Relaxed surfaces of NiCo8 (I4/mmm)

Miller indices refer to the conventional cell with roughly a = 7.4 Å, c = 3.5 Å. A slab's termination, or an adsorbate's site, needn't be the most stable one. Unless it was free, the lattice is the bulk crystal's, which may come from another functional.

A (301) slab (48 Co and 6 Ni atoms, net moment 93.6 μB), relaxed in r2SCAN:
54
Lattice="7.4527 0 0 3.7264 6.4459 0 0 0 24.1614" pbc="T T F"
Ni 3.726 0.715 7.048
Co 1.253 0.712 7.085
Co 6.199 0.712 7.085
Co 2.489 2.869 7.09
Co 4.963 2.869 7.09
Co 7.453 2.868 7.082
Co 3.726 5.007 7.108
Co 6.215 5.026 7.07
Co 8.69 5.026 7.07
Co 2.489 1.439 9.019
Co 4.963 1.439 9.019
Co 7.453 1.433 9.033
Co 6.206 3.587 9.024
Co 8.7 3.587 9.024
Co 4.972 5.731 9.027
Co 7.453 5.731 9.018
Co 9.933 5.731 9.027
Ni 3.726 3.586 9.059
Ni 0 0.001 11.071
Co 2.481 0 11.073
Co 4.971 0 11.073
Co 3.726 2.149 11.078
Co 6.211 2.15 11.077
Co 8.695 2.15 11.077
Co 4.97 4.299 11.082
Co 7.453 4.295 11.077
Co 9.936 4.299 11.082
Co 1.242 0.711 13.084
Co 3.726 0.712 13.084
Co 6.211 0.711 13.084
Co 2.481 2.861 13.088
Co 4.971 2.861 13.088
Ni 7.453 2.861 13.09
Co 3.726 5.012 13.084
Co 6.209 5.008 13.079
Co 8.696 5.008 13.079
Co 2.489 1.422 15.143
Co 4.963 1.422 15.143
Co 7.453 1.428 15.129
Co 3.726 3.576 15.143
Co 6.207 3.576 15.134
Co 8.699 3.576 15.134
Co 4.973 5.72 15.137
Ni 7.453 5.721 15.103
Co 9.932 5.72 15.137
Co 1.253 2.149 17.077
Ni 3.726 2.146 17.114
Co 6.199 2.149 17.077
Co 2.489 4.281 17.091
Co 4.964 4.281 17.091
Co 7.453 4.301 17.053
Co 3.726 6.439 17.079
Co 6.216 6.438 17.071
Co 8.69 6.438 17.071

A (211) slab (40 Co and 5 Ni atoms, net moment 77.9 μB), relaxed in r2SCAN with the first 15 atoms held:
45
Lattice="5.5539 0 0 -1.6603 7.258 0 0 0 25.296" pbc="T T F"
Co 1.664 1.654 11.039
Co 1.111 4.077 11.035
Co 0.558 6.495 11.037
Ni 0 0 11.843
Co -0.553 2.418 11.844
Co -1.107 4.84 11.842
Co 3.335 0.763 12.648
Co 2.229 5.604 12.647
Co 2.783 3.181 12.65
Co 1.112 1.525 13.453
Co 0.557 3.942 13.454
Co 0.004 6.365 13.451
Ni 4.447 2.288 14.259
Co 3.894 4.706 14.26
Co 3.34 7.128 14.257
Ni 0.511 2.652 7.119
Co 1.053 0.247 7.184
Co -0.069 5.072 7.164
Co 4.43 1.027 7.885
Co 3.894 3.425 7.888
Co 3.335 5.842 7.9
Co 2.218 1.791 8.587
Co 1.644 4.192 8.591
Co 1.104 6.599 8.587
Co 0.551 0.131 9.432
Co -0.008 2.547 9.422
Ni -0.561 4.967 9.464
Co 3.883 0.884 10.235
Co 3.326 3.314 10.235
Co 2.768 5.729 10.241
Co 2.792 0.636 15.064
Co 2.231 3.054 15.063
Co 1.675 5.474 15.064
Co 0.557 1.398 15.867
Co 0.001 3.816 15.861
Co -0.546 6.233 15.868
Co 3.89 2.167 16.698
Ni 3.323 4.579 16.7
Co 2.783 6.976 16.702
Co 2.25 0.514 17.423
Co 1.693 2.925 17.418
Co 1.15 5.342 17.428
Co 0.045 1.277 18.113
Co -0.493 3.705 18.114
Co -1.033 6.129 18.114

A (100) slab (24 Co and 3 Ni atoms, net moment 47.2 μB), relaxed in r2SCAN with the first 9 atoms held:
27
Lattice="3.5064 0 0 0 7.4527 0 0 0 23.9583" pbc="T T F"
Co 1.753 1.241 10.736
Co 1.753 3.726 10.741
Co 1.753 6.212 10.736
Co 0 0 11.976
Co 0 2.486 11.981
Co 0 4.967 11.981
Co 1.753 1.246 13.222
Ni 1.753 3.726 13.222
Co 1.753 6.207 13.222
Co 0 0 7.173
Co 0 2.488 7.175
Co 0 4.965 7.175
Co 1.753 1.217 8.24
Co 1.753 3.726 8.207
Co 1.753 6.236 8.24
Ni 0 0 9.532
Co 0 2.484 9.505
Co 0 4.969 9.505
Co 0 2.476 14.44
Co 0 4.977 14.44
Co 0 0 14.455
Co 1.753 1.216 15.743
Co 1.753 3.726 15.712
Co 1.753 6.237 15.743
Ni 0 0 16.85
Co 0 2.488 16.76
Co 0 4.965 16.76

A (411) slab (56 Co and 7 Ni atoms, net moment 109.2 μB), relaxed in r2SCAN with the first 21 atoms held:
63
Lattice="7.4455 0 0 1.253 8.1405 0 0 0 24.735" pbc="T T F"
Co 2.489 4.169 10.759
Co 4.968 4.167 10.758
Co 7.448 4.166 10.756
Co 1.241 2.08 11.296
Co 3.727 2.083 11.298
Co 6.207 2.082 11.297
Ni 0 0 11.831
Co 4.965 0.001 11.832
Co 3.734 8.14 11.83
Co 2.491 6.059 12.365
Co 4.971 6.058 12.363
Co 7.457 6.061 12.365
Co 1.25 3.974 12.905
Co 3.73 3.973 12.903
Co 6.21 3.971 12.903
Co 2.488 1.893 13.438
Ni 4.968 1.892 13.437
Co 7.449 1.891 13.437
Co 2.494 7.949 13.97
Co 4.98 7.952 13.972
Co 7.46 7.95 13.972
Ni 1.237 2.377 7.099
Co 3.712 2.406 7.141
Co 6.196 2.381 7.143
Co 2.469 0.372 7.63
Co 4.958 0.371 7.638
Co 7.455 0.365 7.636
Co 2.488 6.426 8.179
Co 4.97 6.434 8.153
Co 7.456 6.418 8.162
Co 1.239 4.331 8.561
Co 3.729 4.349 8.598
Ni 6.208 4.356 8.6
Co 7.441 2.279 9.15
Co 2.484 2.271 9.151
Co 4.965 2.28 9.164
Co 1.241 0.182 9.693
Co 3.714 0.174 9.69
Co 6.2 0.177 9.697
Co 1.253 6.24 10.223
Ni 3.731 6.247 10.237
Co 6.202 6.243 10.216
Co 1.248 5.871 14.513
Co 3.736 5.869 14.512
Co 6.214 5.873 14.515
Ni 2.492 3.79 15.017
Co 4.973 3.798 15.04
Co 7.459 3.803 15.049
Co 1.255 1.712 15.575
Co 3.721 1.704 15.572
Co 6.209 1.704 15.564
Co 3.729 7.761 16.14
Co 1.25 7.771 16.158
Co 6.23 7.775 16.161
Co 2.489 5.687 16.574
Co 4.988 5.689 16.58
Ni 7.455 5.694 16.605
Co 1.257 3.616 17.09
Co 3.719 3.613 17.076
Co 6.214 3.627 17.095
Co 2.488 1.553 17.605
Co 4.967 1.594 17.593
Co 7.447 1.589 17.594
